Relaxed structures: Pnma Sr3GeO(010) on I-42m Zr3GeO8(001)

1 cell of Sr3GeO(010) on 2 of Zr3GeO8(001), with [100] along [110]; the film is strained by −0.5% and −0.6% in the plane and +0.4% along its normal. The learned potential PET-MAD placed the film on the substrate, for up to three pairs of terminations. DFT then relaxed up to 6 Å on each side of the interface, with the rest of the substrate held and the rest of the film rigid, and the same atoms of each slab alone.

The interface (18 Ge, 74 O, 30 Sr and 24 Zr atoms), relaxed in r2SCAN+rVV10:
146
Lattice="5.0088 5.0088 0 -5.0088 5.0088 0 0 0 60.48" pbc="T T F"
O 1.163 1.177 6.759
O -1.17 3.853 6.76
O 3.839 3.853 6.76
O 1.163 6.186 6.759
Zr -0.005 2.514 7.717
Zr -2.511 5.018 7.717
Zr 2.498 5.018 7.717
Zr -0.005 7.523 7.717
O -1.504 1.508 8.609
O -3.507 3.511 8.607
O 1.502 3.511 8.607
O -1.504 6.517 8.609
O 1.074 1.077 9.435
O -1.073 3.934 9.434
O 1.074 6.085 9.435
O -1.073 8.943 9.434
Ge 0 0 10.345
Zr -2.505 2.506 10.321
Zr 2.503 2.506 10.321
Ge 0 5.009 10.345
O -1.078 1.078 11.257
O -3.929 3.932 11.258
O 1.079 3.932 11.258
O -1.078 6.087 11.257
O 1.519 1.519 12.001
O -1.519 3.49 12.001
O 3.49 3.49 12.001
O 1.519 6.528 12.001
Zr 0 2.504 12.952
Zr -2.504 5.009 12.952
Zr 2.504 5.009 12.952
Zr 0 7.513 12.952
O -0.985 0.985 13.904
O -4.023 4.023 13.904
O 0.985 4.023 13.904
O -0.985 5.994 13.904
O 1.435 1.435 14.629
O -1.435 3.573 14.629
O 3.573 3.573 14.629
O 1.435 6.444 14.629
Zr 0 0 15.566
Ge -2.504 2.504 15.566
Ge 2.504 2.504 15.566
Zr 0 5.009 15.566
O -1.435 1.435 16.503
O -3.573 3.573 16.503
O 1.435 3.573 16.503
O -1.435 6.444 16.503
O 0.986 0.986 17.228
O -0.986 4.023 17.228
O 4.023 4.023 17.228
O 0.986 5.994 17.228
Zr 0 2.504 18.18
Zr -2.504 5.009 18.18
Zr 2.504 5.009 18.18
Zr 0 7.513 18.18
O -1.519 1.519 19.131
O -3.49 3.49 19.131
O 1.519 3.49 19.131
O -1.519 6.528 19.131
O 1.069 1.069 19.856
O -1.069 3.94 19.856
O 3.94 3.94 19.856
O 1.069 6.078 19.856
Ge 0 0 20.793
Zr -2.504 2.504 20.793
Zr 2.504 2.504 20.793
Ge 0 5.009 20.793
O -1.062 1.074 21.715
O 1.069 3.939 21.724
O -1.057 6.079 21.737
O 1.061 8.939 21.707
O 3.491 3.492 22.422
O -3.472 6.526 22.445
O -1.512 3.514 22.576
O 1.527 6.545 22.557
Zr 0.062 2.529 23.403
Zr 2.543 4.995 23.38
Zr -0.018 7.564 23.398
Zr -2.462 5.081 23.459
O -1.134 1.178 24.293
O -3.923 3.969 24.304
O 0.94 4.144 24.366
O -0.884 6.003 24.419
O 1.472 1.489 25.076
O 3.561 3.613 25.075
Zr 0 0.05 25.879
O -1.51 3.733 26.009
Ge 2.495 2.574 26.106
Zr 0.082 5.018 26.155
O 1.377 6.573 26.27
Ge -2.235 2.426 26.992
O 1.409 3.635 26.963
O -0.991 1.211 27.075
O -1.49 6.565 27.128
O -4.128 4.196 27.276
O -2.485 2.805 28.678
Sr -2.748 5.237 28.943
Sr 0.103 7.596 28.888
Sr -1.871 2.359 30.935
Sr 2.194 3.339 31.12
Ge -0.192 5.326 31.076
Ge -4.953 5.021 31.231
Sr -2.622 5.294 33.257
Sr 0.126 7.576 33.27
O -2.374 2.774 33.635
O 2.554 2.847 33.577
Sr 0.082 3.033 33.961
Sr 2.879 5.318 33.965
Ge 0.161 0.415 36.138
Sr -2.709 3.064 36.138
Ge 0.209 5.377 36.137
Sr -2.16 7.501 36.137
Sr 0.102 3.056 38.375
Sr 2.855 5.312 38.368
O -2.4 2.806 38.666
O 2.608 2.805 38.667
Sr -2.65 5.309 38.964
Sr 0.106 7.566 38.957
Ge 0.046 0.189 41.195
Sr -2.096 2.549 41.194
Sr 2.364 3.117 41.195
Ge 0.004 5.245 41.194
Sr -2.648 5.31 43.425
Sr 0.107 7.566 43.432
O -2.401 2.806 43.722
O 2.61 2.804 43.723
Sr 0.102 3.054 44.015
Sr 2.855 5.311 44.021
Ge 0.161 0.415 46.252
Sr -2.709 3.064 46.252
Ge 0.209 5.377 46.251
Sr -2.16 7.501 46.251
Sr 0.077 3.092 48.46
Sr 2.903 5.32 48.459
O -2.378 2.763 48.74
O 2.557 2.828 48.817
Sr 0.131 7.518 49.129
Sr -2.675 5.271 49.151
Ge -0.14 5.232 51.24
Sr 2.247 3.296 51.29
Ge -4.947 4.951 51.279
Sr -1.812 2.333 51.568
Sr -2.618 5.166 53.362
Sr 0.226 7.451 53.424
O -2.695 3 53.616

The strained slab of Pnma Sr3GeO(010) alone (10 Ge, 10 O and 30 Sr atoms), relaxed in r2SCAN+rVV10:
50
Lattice="5.0088 5.0088 0 -5.0088 5.0088 0 0 0 38.4" pbc="T T F"
O -2.629 3.129 6.772
Sr -2.578 5.298 7.05
Sr 0.292 7.574 6.987
Sr -1.774 2.475 8.853
Ge -4.869 5.083 9.142
Sr 2.302 3.417 9.154
Ge -0.092 5.389 9.165
Sr -2.595 5.402 11.273
Sr 0.198 7.667 11.295
O 2.621 2.965 11.583
O -2.317 2.901 11.665
Sr 0.135 3.203 11.959
Sr 2.945 5.452 11.964
Ge 0.222 0.546 14.144
Sr -2.648 3.194 14.144
Ge 0.27 5.508 14.143
Sr -2.1 7.632 14.143
Sr 0.162 3.187 16.381
Sr 2.915 5.442 16.373
O -2.339 2.937 16.672
O 2.668 2.935 16.673
Sr -2.59 5.44 16.97
Sr 0.167 7.697 16.962
Ge 0.106 0.32 19.201
Sr -2.036 2.68 19.2
Sr 2.425 3.248 19.201
Ge 0.064 5.376 19.2
Sr -2.588 5.441 21.431
Sr 0.167 7.697 21.438
O -2.341 2.937 21.728
O 2.671 2.935 21.729
Sr 0.162 3.185 22.021
Sr 2.916 5.442 22.026
Ge 0.222 0.546 24.257
Sr -2.648 3.194 24.258
Ge 0.27 5.508 24.257
Sr -2.1 7.632 24.257
Sr 0.137 3.223 26.466
Sr 2.963 5.45 26.465
O -2.317 2.894 26.746
O 2.617 2.959 26.823
Sr 0.191 7.649 27.135
Sr -2.614 5.401 27.157
Ge -0.079 5.362 29.246
Sr 2.307 3.426 29.296
Ge -4.886 5.082 29.285
Sr -1.752 2.463 29.573
Sr -2.558 5.296 31.368
Sr 0.287 7.582 31.43
O -2.635 3.13 31.622

The interface (18 Ge, 74 O, 30 Sr and 24 Zr atoms), relaxed in r2SCAN+rVV10:
146
Lattice="5.0088 5.0088 0 -5.0088 5.0088 0 0 0 60.48" pbc="T T F"
O 1.334 1.342 6.829
O -1.346 3.671 6.828
O 3.663 3.671 6.828
O 1.334 6.351 6.829
Ge 2.499 2.505 7.535
Ge 2.499 7.514 7.535
Zr -0.006 5.011 7.765
Zr 5.003 5.011 7.765
O 1.418 3.585 8.497
O -1.429 6.434 8.496
O 3.58 6.434 8.496
O 1.418 8.594 8.497
O 0.961 0.966 9.431
O -0.971 4.044 9.43
O 4.038 4.044 9.43
O 0.961 5.975 9.431
Zr -0.002 2.507 10.321
Zr -2.508 5.012 10.321
Zr 2.501 5.012 10.321
Zr -0.002 7.516 10.321
O -3.479 3.48 11.25
O 1.53 3.48 11.25
O -1.531 1.532 11.251
O -1.531 6.541 11.251
O 1.069 1.069 12.013
O -1.069 3.94 12.013
O 3.94 3.94 12.013
O 1.069 6.078 12.013
Ge 0 0 12.95
Zr -2.504 2.504 12.95
Zr 2.504 2.504 12.95
Ge 0 5.009 12.95
O -1.069 1.069 13.887
O -3.94 3.94 13.887
O 1.069 3.94 13.887
O -1.069 6.078 13.887
O 1.519 1.519 14.612
O -1.519 3.49 14.612
O 3.49 3.49 14.612
O 1.519 6.528 14.612
Zr 0 2.504 15.564
Zr -2.504 5.009 15.564
Zr 2.504 5.009 15.564
Zr 0 7.513 15.564
O -0.985 0.985 16.516
O -4.023 4.023 16.516
O 0.985 4.023 16.516
O -0.985 5.994 16.516
O 1.435 1.435 17.241
O -1.435 3.573 17.241
O 3.573 3.573 17.241
O 1.435 6.444 17.241
Zr 0 0 18.178
Ge -2.504 2.504 18.178
Ge 2.504 2.504 18.178
Zr 0 5.009 18.178
O -1.435 1.435 19.114
O -3.573 3.573 19.114
O 1.435 3.573 19.114
O -1.435 6.444 19.114
O 0.986 0.986 19.839
O -0.986 4.023 19.839
O 4.023 4.023 19.839
O 0.986 5.994 19.839
Zr 0 2.504 20.791
Zr -2.504 5.009 20.791
Zr 2.504 5.009 20.791
Zr 0 7.513 20.791
O -1.524 1.528 21.705
O -1.529 6.516 21.745
O -3.499 3.516 21.75
O 1.532 3.491 21.759
O 1.077 6.088 22.421
O 1.063 1.117 22.496
O -1.039 3.918 22.508
O -1.048 8.878 22.51
Zr -2.491 2.536 23.398
Ge -5.003 5.008 23.356
Ge 0.055 5.002 23.376
Zr -2.516 7.48 23.487
O 3.837 6.012 24.185
O 1.125 3.952 24.338
O -3.865 4.071 24.315
O -1.069 6.027 24.308
O 1.503 6.601 24.912
O -1.531 3.516 25.334
O -1.494 8.355 25.268
O 1.39 1.563 25.35
Zr 2.663 5.139 25.791
Zr -2.905 4.795 26.117
Zr -0.143 6.994 26.062
Zr 0.088 2.822 26.37
O 0.953 5.016 26.837
O -1.112 1.174 26.87
O -1.539 5.923 27.102
O 1.022 8.333 27.107
O -0.022 2.973 28.334
Sr 2.738 7.218 28.829
Sr -0.226 5.2 29.088
Sr 0.713 2.323 30.775
Ge -2.452 4.921 31.126
Ge 2.379 5.185 31.105
Sr -0.205 8.306 31.063
Sr -2.336 2.483 33.207
Sr -0.111 5.231 33.208
O 0.165 2.712 33.538
O 0.088 7.79 33.501
Sr 2.617 3.002 33.873
Sr -4.607 5.264 33.89
Sr -0.17 3.008 36.058
Ge 2.748 5.321 36.057
Ge -2.309 5.368 36.058
Sr 0.378 7.445 36.057
Sr 2.64 3 38.295
Sr -4.625 5.256 38.288
O 0.139 2.75 38.586
O 0.137 7.757 38.587
Sr -2.364 2.502 38.877
Sr -0.112 5.253 38.884
Sr 0.442 2.493 41.114
Ge -2.425 5.142 41.115
Ge 2.542 5.189 41.114
Sr -0.106 8.07 41.116
Sr -0.11 5.254 43.346
Sr -2.364 2.501 43.352
O 0.137 2.75 43.642
O 0.14 7.757 43.643
Sr 2.64 2.998 43.935
Sr -4.624 5.255 43.941
Sr -0.17 3.008 46.172
Ge 2.748 5.321 46.171
Ge -2.309 5.368 46.172
Sr 0.378 7.445 46.171
Sr 2.615 3.036 48.38
Sr -4.577 5.264 48.379
O 0.161 2.707 48.66
O 0.086 7.781 48.737
Sr -2.34 2.453 49.049
Sr -0.136 5.215 49.071
Ge -2.408 4.895 51.199
Ge 2.399 5.176 51.16
Sr -0.223 8.249 51.21
Sr 0.726 2.276 51.488
Sr -2.244 2.386 53.344
Sr -0.08 5.11 53.282
O -0.157 2.944 53.536
